Relaxed structures from a DFT study of CH2 adsorbed on Co/Si-terminated CoSi(100) precovered with 9.4 SiCl per nm²

They can include metastable forms and reference structures, such as a clean host or a free molecule. Learned potentials proposed many of the starting structures, and made any amorphous part.

A slab (CCl11Co48H2Si59), relaxed in rev-vdW-DF2 with the first 48 atoms held:
121
Lattice="12.4992 0 0 -3.1248 9.3744 0 0 0 25" pbc="T T F"
Co 0 2.219 6
Co 6.25 2.219 6
Co 3.125 5.344 6
Co 9.374 5.344 6
Co 0 8.469 6
Co 6.25 8.469 6
Si 0.983 0 6.055
Si 7.232 0 6.055
Si 4.107 3.125 6.055
Si 10.357 3.125 6.055
Si 0.983 6.25 6.055
Si 7.232 6.25 6.055
Si 4.687 0.58 6.874
Si 10.937 0.58 6.874
Co 2.468 1.562 6.929
Co 8.718 1.562 6.929
Si 1.562 3.704 6.874
Si 7.812 3.704 6.874
Co -0.657 4.687 6.929
Co 5.593 4.687 6.929
Si -1.562 6.829 6.874
Si 4.687 6.829 6.874
Co 2.468 7.812 6.929
Co 8.718 7.812 6.929
Co 4.687 2.468 8.21
Co 10.937 2.468 8.21
Co 1.562 5.593 8.21
Co 7.812 5.593 8.21
Co -1.562 8.718 8.21
Co 4.687 8.718 8.21
Si 0.58 1.562 8.264
Si 6.829 1.562 8.264
Si 3.704 4.687 8.264
Si 9.954 4.687 8.264
Si 0.58 7.812 8.264
Si 6.829 7.812 8.264
Co 5.344 0 9.139
Co 11.594 0 9.139
Si 3.125 0.983 9.084
Si 9.374 0.983 9.084
Co 2.219 3.125 9.139
Co 8.469 3.125 9.139
Si 0 4.107 9.084
Si 6.25 4.107 9.084
Co -0.906 6.25 9.139
Co 5.344 6.25 9.139
Si 3.125 7.232 9.084
Si 9.374 7.232 9.084
Co 0.01 2.208 10.431
Co 6.252 2.24 10.428
Co 3.117 5.316 10.445
Co 9.372 5.328 10.443
Co -0.011 8.46 10.41
Co 6.223 8.478 10.382
Si 0.988 0.006 10.478
Si 7.22 0.034 10.482
Si 4.108 3.129 10.514
Si 10.358 3.131 10.497
Si 0.983 6.212 10.481
Si 7.238 6.224 10.481
Si 4.692 0.622 11.264
Si 10.935 0.571 11.29
Si 1.561 3.655 11.331
Si 7.809 3.707 11.345
Si -1.551 6.809 11.282
Si 4.669 6.811 11.278
Co 2.503 7.787 11.291
Co 8.777 7.806 11.309
Co 2.483 1.545 11.375
Co 8.724 1.558 11.378
Co -0.664 4.685 11.393
Co 5.596 4.698 11.396
Si 6.808 7.86 12.492
Co 10.971 2.43 12.612
Si 0.613 7.815 12.557
Co 4.672 8.65 12.605
Co 4.735 2.533 12.741
Si 3.699 4.712 12.738
Co 1.59 5.537 12.677
Co 7.801 5.648 12.681
Co -1.532 8.652 12.702
Si 0.568 1.438 12.791
Si 6.85 1.553 12.802
Si 9.948 4.661 12.808
Co 2.192 9.338 13.383
Si 3.187 0.839 13.514
Si 0.062 3.956 13.539
Si 9.448 7.131 13.452
Si 3.118 7.25 13.54
Si 9.392 0.953 13.626
Co 2.21 2.913 13.636
Co 8.513 3.039 13.553
Si 6.309 4.099 13.631
Co 8.377 9.247 13.56
Co -0.876 6.234 13.73
Co 5.293 6.349 13.79
Si 1.193 6.386 14.765
Si 7.469 7.123 14.759
Si 4.05 3.036 14.901
Si -0.842 8.216 14.919
Si 5.446 8.461 14.853
C 7.256 3.456 15.099
Si 11.413 1.211 15.434
Si 0.907 2.535 15.45
Si 1.448 8.713 15.398
Si 9.706 2.941 15.488
Si -1.306 4.796 15.456
Si 4.6 5.209 15.54
H 6.868 2.571 15.613
H 7.524 4.24 15.811
Cl 2.258 5.431 16.413
Cl 4.54 1.96 16.623
Cl 8.197 6.393 16.572
Cl -1.795 8.482 16.711
Cl 4.608 8.807 16.709
Cl 11.071 0.344 17.314
Cl -0.854 5.291 17.43
Cl 1.377 2.587 17.479
Cl 8.991 2.897 17.47
Cl 5.239 5.347 17.498
Cl 1.573 8.413 17.481

A slab (CCl11Co48H2Si59), relaxed in rev-vdW-DF2 with the first 48 atoms held:
121
Lattice="12.4992 0 0 -3.1248 9.3744 0 0 0 25" pbc="T T F"
Co 0 2.219 6
Co 6.25 2.219 6
Co 3.125 5.344 6
Co 9.374 5.344 6
Co 0 8.469 6
Co 6.25 8.469 6
Si 0.983 0 6.055
Si 7.232 0 6.055
Si 4.107 3.125 6.055
Si 10.357 3.125 6.055
Si 0.983 6.25 6.055
Si 7.232 6.25 6.055
Si 4.687 0.58 6.874
Si 10.937 0.58 6.874
Co 2.468 1.562 6.929
Co 8.718 1.562 6.929
Si 1.562 3.704 6.874
Si 7.812 3.704 6.874
Co -0.657 4.687 6.929
Co 5.593 4.687 6.929
Si -1.562 6.829 6.874
Si 4.687 6.829 6.874
Co 2.468 7.812 6.929
Co 8.718 7.812 6.929
Co 4.687 2.468 8.21
Co 10.937 2.468 8.21
Co 1.562 5.593 8.21
Co 7.812 5.593 8.21
Co -1.562 8.718 8.21
Co 4.687 8.718 8.21
Si 0.58 1.562 8.264
Si 6.829 1.562 8.264
Si 3.704 4.687 8.264
Si 9.954 4.687 8.264
Si 0.58 7.812 8.264
Si 6.829 7.812 8.264
Co 5.344 0 9.139
Co 11.594 0 9.139
Si 3.125 0.983 9.084
Si 9.374 0.983 9.084
Co 2.219 3.125 9.139
Co 8.469 3.125 9.139
Si 0 4.107 9.084
Si 6.25 4.107 9.084
Co -0.906 6.25 9.139
Co 5.344 6.25 9.139
Si 3.125 7.232 9.084
Si 9.374 7.232 9.084
Si 7.233 0.045 10.434
Co 0.018 2.2 10.432
Co 6.248 2.233 10.427
Co 3.117 5.308 10.448
Co 9.378 5.34 10.44
Co -0.008 8.461 10.423
Co 6.247 8.472 10.38
Si 0.989 0.002 10.489
Si 4.109 3.114 10.515
Si 10.367 3.143 10.483
Si 0.976 6.207 10.476
Si 7.242 6.239 10.485
Si 4.715 0.607 11.296
Si 10.941 0.586 11.28
Co 8.717 1.595 11.327
Si 1.561 3.629 11.33
Si 7.808 3.725 11.326
Si -1.56 6.817 11.297
Si 4.691 6.818 11.271
Co 2.501 7.799 11.283
Co 8.754 7.824 11.348
Co 2.499 1.524 11.404
Co -0.668 4.687 11.391
Co 5.59 4.698 11.408
Co 4.724 8.745 12.539
Co 10.974 2.442 12.602
Si 0.608 7.814 12.566
Si 6.787 7.89 12.551
Si 3.675 4.651 12.712
Co 1.544 5.49 12.668
Co 7.801 5.638 12.675
Co -1.537 8.657 12.737
Si 0.557 1.426 12.814
Si 6.853 1.602 12.765
Co 4.735 2.506 12.776
Si 9.948 4.669 12.797
Si 3.064 7.05 13.355
Si 9.395 0.95 13.484
Si 9.421 7.126 13.49
Co 2.324 9.28 13.485
Si 3.223 0.827 13.556
Co 8.522 3.036 13.577
Si 0.043 3.937 13.558
Si 6.324 4.09 13.61
Co 8.3 9.252 13.638
Co 2.216 2.895 13.66
Co -0.887 6.253 13.748
Co 5.272 6.503 13.832
Si 7.398 7.107 14.744
Si 4.29 8.622 14.68
Si 1.164 6.379 14.778
Si 4.046 3.095 14.929
Si -0.875 8.231 14.936
C 7.267 3.518 15.109
Si 1.439 8.659 15.428
Si 11.383 1.206 15.511
Si 0.91 2.504 15.471
Si 9.718 2.956 15.516
Si -1.322 4.825 15.467
Si 4.685 5.269 15.55
H 6.873 2.655 15.654
H 7.556 4.316 15.797
Cl 2.215 5.413 16.397
Cl 4.94 9.232 16.526
Cl 4.548 2.005 16.641
Cl 8.096 6.532 16.623
Cl -1.756 8.501 16.765
Cl -0.862 5.309 17.442
Cl 11.162 0.456 17.461
Cl 1.395 2.595 17.496
Cl 8.994 3.009 17.503
Cl 5.191 5.421 17.543
Cl 1.816 8.453 17.472

A slab (Cl11Co48Si59), relaxed in rev-vdW-DF2 with the first 48 atoms held:
118
Lattice="12.4992 0 0 -3.1248 9.3744 0 0 0 25" pbc="T T F"
Co 0 2.219 6
Co 6.25 2.219 6
Co 3.125 5.344 6
Co 9.374 5.344 6
Co 0 8.469 6
Co 6.25 8.469 6
Si 0.983 0 6.055
Si 7.232 0 6.055
Si 4.107 3.125 6.055
Si 10.357 3.125 6.055
Si 0.983 6.25 6.055
Si 7.232 6.25 6.055
Si 4.687 0.58 6.874
Si 10.937 0.58 6.874
Co 2.468 1.562 6.929
Co 8.718 1.562 6.929
Si 1.562 3.704 6.874
Si 7.812 3.704 6.874
Co -0.657 4.687 6.929
Co 5.593 4.687 6.929
Si -1.562 6.829 6.874
Si 4.687 6.829 6.874
Co 2.468 7.812 6.929
Co 8.718 7.812 6.929
Co 4.687 2.468 8.21
Co 10.937 2.468 8.21
Co 1.562 5.593 8.21
Co 7.812 5.593 8.21
Co -1.562 8.718 8.21
Co 4.687 8.718 8.21
Si 0.58 1.562 8.264
Si 6.829 1.562 8.264
Si 3.704 4.687 8.264
Si 9.954 4.687 8.264
Si 0.58 7.812 8.264
Si 6.829 7.812 8.264
Co 5.344 0 9.139
Co 11.594 0 9.139
Si 3.125 0.983 9.084
Si 9.374 0.983 9.084
Co 2.219 3.125 9.139
Co 8.469 3.125 9.139
Si 0 4.107 9.084
Si 6.25 4.107 9.084
Co -0.906 6.25 9.139
Co 5.344 6.25 9.139
Si 3.125 7.232 9.084
Si 9.374 7.232 9.084
Co 0.02 2.213 10.43
Co 6.246 2.243 10.43
Co 3.119 5.318 10.449
Co 9.376 5.339 10.432
Co -0.011 8.455 10.41
Co 6.222 8.47 10.381
Si 0.987 0.002 10.48
Si 7.216 0.035 10.478
Si 4.106 3.138 10.515
Si 10.361 3.129 10.499
Si 0.986 6.205 10.485
Si 7.234 6.225 10.493
Si 4.688 0.608 11.264
Si 10.936 0.571 11.29
Co 8.734 1.539 11.34
Si 1.572 3.649 11.341
Si 7.806 3.714 11.303
Si -1.548 6.81 11.285
Si 4.672 6.81 11.29
Co 2.5 7.779 11.295
Co 8.78 7.811 11.315
Co 2.471 1.534 11.37
Co -0.655 4.683 11.396
Co 5.598 4.699 11.417
Si 6.812 7.88 12.493
Co 10.998 2.423 12.602
Si 0.612 7.796 12.565
Co 4.659 8.681 12.593
Co 4.726 2.493 12.682
Co 1.595 5.522 12.693
Co 7.821 5.644 12.681
Co -1.528 8.648 12.716
Si 0.587 1.435 12.811
Si 3.719 4.717 12.772
Si 9.955 4.672 12.786
Si 6.855 1.563 12.859
Co 8.504 3.06 13.412
Co 2.193 9.313 13.383
Si 3.198 0.825 13.521
Si 9.441 7.138 13.457
Si 9.38 0.996 13.624
Si 0.068 3.948 13.561
Si 3.121 7.236 13.559
Co 8.364 9.267 13.595
Co 2.246 2.895 13.672
Si 6.422 3.998 13.652
Co -0.889 6.215 13.731
Co 5.334 6.42 13.742
Si 7.454 7.083 14.741
Si 1.175 6.342 14.802
Si 5.432 8.487 14.825
Si 4.176 3.019 14.871
Si -0.86 8.173 14.936
Si 9.534 2.957 15.393
Si -1.39 4.741 15.438
Si 4.895 5.111 15.422
Si 1.429 8.7 15.393
Si 11.354 1.31 15.462
Si 0.949 2.502 15.479
Cl 4.848 1.966 16.535
Cl 1.952 5.354 16.463
Cl 8.106 6.291 16.54
Cl -1.872 8.381 16.705
Cl 4.626 8.758 16.699
Cl 8.447 2.909 17.172
Cl 11.03 0.471 17.359
Cl 5.162 5.34 17.446
Cl 1.573 2.392 17.463
Cl -1.089 5.116 17.463
Cl 1.552 8.442 17.475
